Relaxed structures from a DFT study of the 180° domain wall on (100) in tetragonal KNbO3

They can include metastable forms and reference structures, such as a clean host or a free molecule. Learned potentials proposed many of the starting structures, and made any amorphous part.

The unit cell (KNbO3), relaxed in r2SCAN+rVV10:
5
Lattice="3.8909 0 0 0 3.8909 0 0 0 4.1807" pbc="T T T"
K 0 0 0.015
O 1.946 0 1.946
O 0 1.946 1.946
Nb 1.946 1.946 2.188
O 1.946 1.946 4.022

The unit cell (KNbO3), relaxed in r2SCAN:
5
Lattice="3.8959 0 0 0 3.8959 0 0 0 4.2483" pbc="T T T"
K 0 0 0.033
O 1.948 0 1.974
O 0 1.948 1.974
Nb 1.948 1.948 2.238
O 1.948 1.948 4.061

The unit cell (KNbO3), relaxed in PBEsol:
5
Lattice="3.8902 0 0 0 3.8902 0 0 0 4.1867" pbc="T T T"
K 0 0 0.022
O 1.945 0 1.947
O 0 1.945 1.947
Nb 1.945 1.945 2.191
O 1.945 1.945 4.026
